Relaxed surfaces of Hf4Zr12C15 (Im-3m)

Miller indices refer to the conventional cell with roughly a = 9.4 Å. A slab's termination, or an adsorbate's site, needn't be the most stable one. Unless it was free, the lattice is the bulk crystal's, which may come from another functional.

A (100) slab (45 C, 12 Hf and 36 Zr atoms), relaxed in r2SCAN with the first 31 atoms held:
93
Lattice="9.3886 0 0 0 9.3886 0 0 0 26.8163" pbc="T T F"
C 0 0 12.194
Zr 2.347 0 12.194
C 4.694 0 12.194
Zr 7.041 0 12.194
Zr 0 2.347 12.194
Zr 4.694 2.267 12.194
C 2.357 2.357 12.194
C 7.032 2.357 12.194
C 0 4.694 12.194
Zr 2.267 4.694 12.194
Zr 7.122 4.694 12.194
Zr 0 7.041 12.194
C 2.357 7.032 12.194
C 7.032 7.032 12.194
Zr 4.694 7.122 12.194
Zr 0 0 14.461
Zr 4.694 0 14.541
Hf 2.347 2.347 14.541
Hf 7.041 2.347 14.541
C 4.694 2.357 14.532
Zr 0 4.694 14.541
C 2.357 4.694 14.532
C 7.032 4.694 14.532
Hf 2.347 7.041 14.541
C 4.694 7.032 14.532
Hf 7.041 7.041 14.541
C 2.337 0 14.551
C 7.051 0 14.551
C 0 2.337 14.551
Zr 4.694 4.694 14.622
C 0 7.051 14.551
C 4.694 0 7.544
C 2.338 2.338 7.499
C 7.051 2.338 7.499
C 0 4.694 7.544
C 2.338 7.051 7.499
C 7.051 7.051 7.499
Zr 2.454 0 7.588
Zr 6.935 0 7.588
Zr 4.694 2.362 7.592
Zr 0 2.454 7.588
Zr 2.362 4.694 7.592
C 4.694 4.694 7.595
Zr 7.027 4.694 7.592
Zr 0 6.935 7.588
Zr 4.694 7.027 7.592
C 2.344 0 9.806
C 7.045 0 9.806
C 0 2.344 9.806
C 4.694 2.354 9.838
C 2.354 4.694 9.838
Zr 4.694 4.694 9.8
C 7.034 4.694 9.838
C 0 7.045 9.806
C 4.694 7.034 9.838
Zr 0 0 9.923
Zr 4.694 0 9.879
Hf 2.348 2.348 9.875
Hf 7.04 2.348 9.875
Zr 0 4.694 9.879
Hf 2.348 7.04 9.875
Hf 7.04 7.04 9.875
Zr 2.423 0 16.867
C 4.694 0 16.913
Zr 6.965 0 16.867
C 2.332 2.332 16.91
C 7.056 2.332 16.91
Zr 0 2.423 16.867
Zr 4.694 2.352 16.871
C 0 4.694 16.913
Zr 2.352 4.694 16.871
C 4.694 4.694 16.884
Zr 7.037 4.694 16.871
Zr 0 6.965 16.867
Zr 4.694 7.037 16.871
C 2.332 7.056 16.91
C 7.056 7.056 16.91
Hf 2.343 2.343 19.102
Hf 7.046 2.343 19.102
Hf 2.343 7.046 19.102
Hf 7.046 7.046 19.102
C 2.326 0 19.209
Zr 4.694 0 19.192
C 7.063 0 19.209
C 0 2.326 19.209
C 4.694 2.344 19.221
Zr 0 4.694 19.192
C 2.344 4.694 19.221
Zr 4.694 4.694 19.165
C 7.045 4.694 19.221
C 4.694 7.045 19.221
C 0 7.063 19.209
Zr 0 0 19.344

A (310) slab (60 C, 16 Hf and 48 Zr atoms), relaxed in r2SCAN with the first 39 atoms held:
124
Lattice="9.3886 0 0 -4.6943 14.8446 0 0 0 26.888" pbc="T T F"
Zr 4.694 12.643 11.886
Zr 0 5.196 11.963
C 2.357 5.186 11.96
C 7.032 5.186 11.96
Zr 4.694 5.272 11.988
C -2.357 12.615 11.972
Zr 0 12.618 11.963
C 2.357 12.615 11.972
Hf 2.347 0 12.705
C 4.694 0.012 12.699
Hf 7.041 0 12.705
Zr -2.347 7.422 12.705
C 0 7.422 12.705
Zr 2.347 7.422 12.705
C 4.694 7.422 12.705
C 4.694 14.832 12.711
Zr 0 2.227 13.447
C 2.357 2.23 13.438
C 7.032 2.23 13.438
Zr 0 9.649 13.447
Zr 4.694 9.573 13.422
Zr 4.694 2.201 13.524
C -2.357 9.658 13.45
C 2.357 9.658 13.45
C 4.694 4.447 14.177
C 0 4.46 14.202
Hf 2.347 4.453 14.189
Hf 7.041 4.453 14.189
Zr -2.267 11.876 14.189
C 0 11.876 14.189
Zr 2.267 11.876 14.189
Zr 0 6.706 14.855
C 2.337 6.677 14.941
Zr 4.694 6.68 14.932
C 7.051 6.677 14.941
C -2.357 14.093 14.928
Zr 0 14.102 14.932
C 2.357 14.093 14.928
Zr 4.694 14.179 14.957
C -2.342 14.346 7.592
C 2.342 14.346 7.592
Zr 0 14.359 7.573
Zr 4.694 14.362 7.588
C 0 1.526 8.282
C 4.694 1.529 8.296
Zr -2.515 9.033 8.34
Zr 2.515 9.033 8.34
C 4.694 9.081 8.343
Hf 2.356 1.533 8.425
Hf 7.032 1.533 8.425
Zr 4.694 3.758 8.926
C 2.367 3.733 9.034
C 7.022 3.733 9.034
C -2.339 11.016 9.007
C 2.339 11.016 9.007
Zr 0 3.712 9.057
Zr 0 11.142 9.127
Zr 4.694 11.131 9.121
Zr -2.352 13.371 9.618
C 0 13.353 9.62
Zr 2.352 13.371 9.618
C 4.694 13.387 9.637
C 0 5.905 9.749
C 4.694 5.826 9.785
Hf 2.357 5.831 9.867
Hf 7.032 5.831 9.867
C -2.349 8.126 10.327
C 2.349 8.126 10.327
Zr 4.694 8.105 10.431
Zr 0 0.748 10.538
Zr 4.694 0.676 10.522
C 2.366 0.779 10.497
C 7.023 0.779 10.497
Zr 0 8.069 10.486
C 0 2.977 11.205
C 0 10.416 11.169
C 4.694 10.423 11.226
Zr 2.269 2.952 11.261
Zr 7.12 2.952 11.261
Hf -2.35 10.412 11.261
Hf 2.35 10.412 11.261
Zr 2.352 1.453 15.627
C 4.694 1.475 15.649
Zr 7.036 1.453 15.627
Hf -2.346 8.929 15.628
Hf 2.346 8.929 15.628
C 0 1.468 15.677
C 0 8.902 15.699
C 4.694 8.938 15.678
Zr 0 3.662 16.449
C -2.359 11.122 16.395
Zr 0 11.132 16.367
C 2.359 11.122 16.395
Zr 4.694 11.115 16.416
Zr 4.694 3.736 16.486
C 2.342 3.751 16.523
C 7.047 3.751 16.523
Zr 2.461 6.036 17.073
C 4.694 6.039 17.099
Zr 6.927 6.036 17.073
Hf -2.351 13.365 17.239
Hf 2.351 13.365 17.239
C 0 13.341 17.289
C 4.694 13.359 17.296
Zr 0 0.783 17.83
Zr 4.694 0.777 17.792
Zr 4.694 8.225 17.796
Zr 0 8.276 17.826
C 2.348 0.811 17.851
C 7.041 0.811 17.851
C -2.337 8.122 17.869
C 2.337 8.122 17.869
Hf 2.358 2.812 18.487
Hf 7.031 2.812 18.487
C 0 2.859 18.537
Zr -2.35 10.373 18.53
Zr 2.35 10.373 18.53
C 4.694 2.816 18.559
C 0 10.35 18.581
C 4.694 10.405 18.554
C -2.346 12.405 19.3
Zr 0 12.412 19.292
C 2.346 12.405 19.3
Zr 4.694 12.431 19.303

A (310) slab (60 C, 16 Hf and 48 Zr atoms), relaxed in r2SCAN with the first 47 atoms held:
124
Lattice="9.3886 0 0 -4.6943 14.8446 0 0 0 26.2222" pbc="T T F"
Zr 4.694 12.643 11.147
Zr 0 5.196 11.223
C 2.357 5.186 11.22
C 7.032 5.186 11.22
Zr 4.694 5.272 11.249
C -2.357 12.615 11.233
Zr 0 12.618 11.223
C 2.357 12.615 11.233
Hf 2.347 0 11.966
C 4.694 0.012 11.96
Hf 7.041 0 11.966
Zr -2.347 7.422 11.966
C 0 7.422 11.966
Zr 2.347 7.422 11.966
C 4.694 7.422 11.966
C 4.694 14.832 11.972
Zr 0 2.227 12.708
C 2.357 2.23 12.699
C 7.032 2.23 12.699
Zr 0 9.649 12.708
Zr 4.694 9.573 12.682
C -2.357 9.658 12.711
C 2.357 9.658 12.711
Zr 4.694 2.201 12.784
C 4.694 4.447 13.438
C 0 4.46 13.463
Hf 2.347 4.453 13.45
Hf 7.041 4.453 13.45
Zr -2.267 11.876 13.45
C 0 11.876 13.45
Zr 2.267 11.876 13.45
Zr 0 6.706 14.116
C 2.337 6.677 14.202
Zr 4.694 6.68 14.192
C 7.051 6.677 14.202
C -2.357 14.093 14.189
Zr 0 14.102 14.192
C 2.357 14.093 14.189
Zr 4.694 14.179 14.218
C 0 1.484 14.935
Zr 2.347 1.484 14.935
C 4.694 1.484 14.935
Zr 7.041 1.484 14.935
Hf -2.347 8.907 14.935
C 0 8.894 14.941
Hf 2.347 8.907 14.935
C 4.694 8.919 14.928
C 0 1.69 7.56
C 4.694 1.708 7.592
Zr -2.527 9.067 7.591
Zr 2.527 9.067 7.591
C 4.694 9.102 7.597
Hf 2.363 1.711 7.655
Hf 7.025 1.711 7.655
Zr 4.694 3.807 8.214
Zr 0 3.75 8.328
C 2.364 3.732 8.321
C 7.024 3.732 8.321
C -2.349 11.086 8.264
C 2.349 11.086 8.264
Zr 0 11.169 8.392
Zr 4.694 11.171 8.39
C 0 5.925 9.02
C 4.694 5.874 9.043
C 0 13.251 9.007
Hf 2.355 5.85 9.137
Hf 7.033 5.85 9.137
Zr -2.357 13.27 9.08
Zr 2.357 13.27 9.08
C 4.694 13.281 9.079
Zr 4.694 0.599 9.587
Zr 0 0.716 9.611
C 2.36 0.751 9.604
C 7.029 0.751 9.604
C -2.349 8.157 9.579
C 2.349 8.157 9.579
Zr 4.694 8.121 9.695
Zr 0 8.094 9.75
C 0 10.381 10.446
C 0 2.975 10.483
Zr 2.273 2.954 10.542
Zr 7.116 2.954 10.542
Hf -2.348 10.374 10.543
Hf 2.348 10.374 10.543
C 4.694 10.398 10.505
Zr 0 3.673 15.595
Zr 4.694 3.734 15.616
Zr 0 11.149 15.628
C 2.329 3.73 15.665
C 7.06 3.73 15.665
C -2.356 11.148 15.657
C 2.356 11.148 15.657
Zr 4.694 11.14 15.672
Hf -2.35 13.387 16.493
C 0 13.366 16.539
Hf 2.35 13.387 16.493
C 4.694 5.947 16.579
Zr 2.422 5.978 16.552
Zr 6.966 5.978 16.552
C 4.694 13.373 16.554
Zr 0 0.816 17.096
C 2.346 0.817 17.126
Zr 4.694 0.819 17.074
C 7.043 0.817 17.126
C -2.335 8.222 17.12
C 2.335 8.222 17.12
Zr 0 8.309 17.106
Zr 4.694 8.271 17.071
Hf 2.345 2.966 17.728
Hf 7.044 2.966 17.728
Zr -2.35 10.399 17.787
C 0 10.388 17.849
Zr 2.35 10.399 17.787
C 4.694 10.426 17.811
C 0 2.965 17.875
C 4.694 2.974 17.864
Zr 0 12.443 18.549
C 2.305 4.998 18.578
Zr 4.694 4.955 18.603
C 7.084 4.998 18.578
C -2.344 12.442 18.565
C 2.344 12.442 18.565
Zr 4.694 12.457 18.557
Zr 0 4.885 18.728

A (210) slab (75 C, 20 Hf and 60 Zr atoms), relaxed in r2SCAN with the first 62 atoms held:
155
Lattice="9.3886 0 0 0 20.9935 0 0 0 24.5551" pbc="T T F"
Zr 0 17.88 10.613
C 0 2.099 10.685
Zr 2.267 2.099 10.685
Zr 7.122 2.099 10.685
Zr 4.694 7.348 10.685
C 2.337 7.352 10.676
C 7.051 7.352 10.676
C 0 12.596 10.685
Zr 2.347 12.596 10.685
C 4.694 12.596 10.685
Zr 7.041 12.596 10.685
C 2.337 17.84 10.694
Zr 4.694 17.844 10.685
C 7.051 17.84 10.694
Zr 0 7.312 10.757
Zr 0 4.199 11.735
C 2.357 4.19 11.73
C 7.032 4.19 11.73
C 0 9.443 11.722
Hf 2.347 9.447 11.735
Hf 7.041 9.447 11.735
C 4.694 9.451 11.748
Zr 0 14.623 11.699
C 2.337 14.704 11.739
Zr 4.694 14.695 11.735
C 7.051 14.704 11.739
C 0 19.931 11.739
Hf 2.347 19.944 11.735
Hf 7.041 19.944 11.735
C 4.694 19.957 11.73
Zr 4.694 4.271 11.771
Zr 4.694 11.582 12.712
Zr 0 1.05 12.784
C 2.357 1.054 12.776
C 7.032 1.054 12.776
C 0 6.298 12.784
Zr 2.347 6.298 12.784
C 4.694 6.298 12.784
Zr 7.041 6.298 12.784
Zr 0 11.546 12.784
C 2.357 11.542 12.793
C 7.032 11.542 12.793
Zr 2.428 16.795 12.784
C 4.694 16.795 12.784
Zr 6.961 16.795 12.784
Zr 4.694 1.014 12.856
Hf 2.347 3.149 13.834
C 4.694 3.145 13.821
Hf 7.041 3.149 13.834
C 0 3.153 13.847
Zr 4.694 8.325 13.798
Zr 0 8.397 13.834
C 2.357 8.406 13.838
C 7.032 8.406 13.838
Hf 2.347 13.646 13.834
C 4.694 13.633 13.838
Hf 7.041 13.646 13.834
C 0 13.659 13.83
C 2.337 18.885 13.83
Zr 4.694 18.894 13.834
C 7.051 18.885 13.83
Zr 0 18.966 13.87
C 0 1.191 7.606
C 4.694 1.203 7.634
Zr 4.694 6.405 7.625
C 2.311 6.47 7.619
C 7.078 6.47 7.619
C 0 11.622 7.637
C 4.694 11.668 7.615
Zr 0 16.895 7.615
C 2.348 16.915 7.624
Zr 4.694 16.892 7.629
C 7.041 16.915 7.624
Hf 2.358 1.195 7.694
Hf 7.03 1.195 7.694
Zr 0 6.364 7.651
Hf 2.355 11.67 7.686
Hf 7.034 11.67 7.686
C 2.368 3.069 8.642
Zr 4.694 3.134 8.585
C 7.021 3.069 8.642
C 4.694 8.29 8.614
Zr 0 13.577 8.645
C 2.345 13.554 8.611
C 7.044 13.554 8.611
C 0 18.768 8.631
C 4.694 18.799 8.603
Zr 0 3.088 8.653
Zr 2.427 8.324 8.685
Zr 6.961 8.324 8.685
Zr 4.694 13.58 8.671
Zr 2.345 18.799 8.659
Zr 7.044 18.799 8.659
C 2.356 0.017 9.511
C 7.032 0.017 9.511
C 0 5.255 9.488
C 4.694 5.251 9.495
C 2.34 10.494 9.519
Zr 4.694 10.485 9.549
C 7.049 10.494 9.519
C 0 15.731 9.503
C 4.694 15.742 9.51
Zr 4.694 20.856 9.467
Zr 0 20.957 9.508
Hf 2.351 5.225 9.566
Hf 7.038 5.225 9.566
Zr 0 10.55 9.604
Hf 2.341 15.713 9.556
Hf 7.047 15.713 9.556
Zr 0 5.321 14.873
Zr 4.694 5.273 14.925
C 0 0.024 15.006
Zr 2.353 0.018 15
C 4.694 -0.002 14.969
Zr 7.036 0.018 15
C 2.347 5.245 15.029
C 7.042 5.245 15.029
C 0 10.474 15.047
Zr 2.269 10.517 15.023
Zr 7.119 10.517 15.023
C 2.344 15.748 15.03
C 7.044 15.748 15.03
Zr 4.694 15.768 14.996
Zr 0 15.74 15.099
Zr 0 2.141 15.8
Zr 4.694 2.139 15.81
Hf 2.355 7.418 15.786
Hf 7.034 7.418 15.786
Zr 4.694 12.672 15.85
Hf 2.345 17.914 15.795
Hf 7.043 17.914 15.795
C 2.338 2.232 15.941
C 7.051 2.232 15.941
C 0 7.377 15.93
C 4.694 7.429 15.906
Zr 0 12.665 15.853
C 2.353 12.678 15.9
C 7.035 12.678 15.9
C 0 17.942 15.894
C 4.694 17.923 15.912
Zr 2.511 4.096 16.892
C 4.694 4.056 16.879
Zr 6.878 4.096 16.892
Zr 0 9.237 16.934
C 2.38 9.288 16.902
C 7.009 9.288 16.902
Zr 2.367 14.546 16.906
C 4.694 14.487 16.892
Zr 7.021 14.546 16.906
C 0 14.559 16.901
Zr 0 19.78 16.917
C 2.345 19.789 16.894
Zr 4.694 19.781 16.889
C 7.044 19.789 16.894
Zr 4.694 9.162 17.045

A (210) slab (75 C, 20 Hf and 60 Zr atoms), relaxed in r2SCAN with the first 62 atoms held:
155
Lattice="9.3886 0 0 0 20.9935 0 0 0 26.5595" pbc="T T F"
Zr 0 17.88 11.635
C 0 2.099 11.707
Zr 2.267 2.099 11.707
Zr 7.122 2.099 11.707
Zr 4.694 7.348 11.707
C 2.337 7.352 11.699
C 7.051 7.352 11.699
C 0 12.596 11.707
Zr 2.347 12.596 11.707
C 4.694 12.596 11.707
Zr 7.041 12.596 11.707
C 2.337 17.84 11.716
Zr 4.694 17.844 11.707
C 7.051 17.84 11.716
Zr 0 7.312 11.779
C 0 9.443 12.744
Zr 0 14.623 12.721
Zr 0 4.199 12.757
C 2.357 4.19 12.753
C 7.032 4.19 12.753
Zr 4.694 4.271 12.793
Hf 2.347 9.447 12.757
Hf 7.041 9.447 12.757
C 4.694 9.451 12.77
C 2.337 14.704 12.761
Zr 4.694 14.695 12.757
C 7.051 14.704 12.761
C 0 19.931 12.761
Hf 2.347 19.944 12.757
Hf 7.041 19.944 12.757
C 4.694 19.957 12.753
Zr 4.694 11.582 13.735
Zr 0 1.05 13.807
C 2.357 1.054 13.798
C 7.032 1.054 13.798
C 0 6.298 13.807
Zr 2.347 6.298 13.807
C 4.694 6.298 13.807
Zr 7.041 6.298 13.807
Zr 0 11.546 13.807
C 2.357 11.542 13.815
C 7.032 11.542 13.815
Zr 2.428 16.795 13.807
C 4.694 16.795 13.807
Zr 6.961 16.795 13.807
Zr 4.694 1.014 13.879
C 4.694 3.145 14.843
Zr 4.694 8.325 14.82
Hf 2.347 3.149 14.856
Hf 7.041 3.149 14.856
C 0 3.153 14.87
Zr 0 8.397 14.856
C 2.357 8.406 14.861
C 7.032 8.406 14.861
Hf 2.347 13.646 14.856
C 4.694 13.633 14.861
Hf 7.041 13.646 14.856
C 0 13.659 14.852
C 2.337 18.885 14.852
Zr 4.694 18.894 14.856
C 7.051 18.885 14.852
Zr 0 18.966 14.892
Zr 0 20.23 7.605
C 2.35 20.233 7.595
Zr 4.694 20.237 7.592
C 7.038 20.233 7.595
C 0 1.103 8.602
C 4.694 1.111 8.623
Zr 0 16.863 8.626
C 2.355 16.859 8.64
C 7.033 16.859 8.64
Hf 2.354 1.099 8.736
Hf 7.034 1.099 8.736
Zr 4.694 16.875 8.652
Zr 4.694 3.247 9.543
C 0 18.902 9.494
Zr 2.348 18.917 9.49
C 4.694 18.932 9.488
Zr 7.041 18.917 9.49
C 2.361 3.195 9.645
C 7.027 3.195 9.645
Zr 0 3.172 9.677
C 4.694 8.537 9.732
C 2.346 13.638 9.721
C 7.043 13.638 9.721
Zr 0 13.668 9.729
Zr 2.51 8.466 9.756
Zr 6.878 8.466 9.756
Zr 4.694 13.676 9.754
C 0 15.726 10.537
Hf 2.341 15.748 10.61
C 4.694 15.729 10.558
Hf 7.047 15.748 10.61
Zr 0 -0.002 10.715
C 2.363 0.055 10.678
C 7.025 0.055 10.678
C 0 5.245 10.666
C 4.694 5.165 10.676
C 2.329 10.341 10.667
C 7.059 10.341 10.667
Zr 4.694 20.926 10.687
Hf 2.354 5.153 10.789
Hf 7.035 5.153 10.789
Zr 4.694 10.445 10.799
Zr 0 10.465 10.817
C 0 10.604 15.847
Zr 2.23 10.6 15.823
Zr 7.158 10.6 15.823
Zr 2.351 20.955 15.845
Zr 7.038 20.955 15.845
Zr 0 5.308 15.862
Zr 4.694 5.291 15.903
Zr 0 15.719 15.912
C 2.334 15.729 15.902
Zr 4.694 15.748 15.858
C 7.055 15.729 15.902
C 0 20.987 15.918
C 4.694 20.973 15.881
C 2.355 5.265 16.025
C 7.034 5.265 16.025
Hf 2.353 7.326 16.75
Hf 7.036 7.326 16.75
C 0 7.287 16.883
C 4.694 7.431 16.862
C 2.36 12.541 16.922
C 7.029 12.541 16.922
Zr 0 12.655 16.873
Zr 4.694 12.716 16.905
Zr 0 2.031 16.973
Zr 4.694 2.049 16.991
Hf 2.342 17.825 17.038
Hf 7.047 17.825 17.038
C 2.355 2.167 17.078
C 7.033 2.167 17.078
C 0 17.821 17.096
C 4.694 17.802 17.083
C 4.694 4.142 17.868
Zr 2.581 4.165 17.927
Zr 6.807 4.165 17.927
C 0 14.712 17.926
Zr 2.345 14.693 17.9
Zr 7.044 14.693 17.9
Zr 0 19.991 17.94
Zr 4.694 19.974 17.897
C 4.694 14.657 17.953
C 2.346 20.019 17.968
C 7.042 20.019 17.968
Hf 2.368 0.887 18.895
Hf 7.02 0.887 18.895
C 0 0.963 18.945
C 2.346 16.596 18.948
Zr 4.694 16.604 18.94
C 7.042 16.596 18.948
C 4.694 0.88 18.979
Zr 0 16.617 18.955
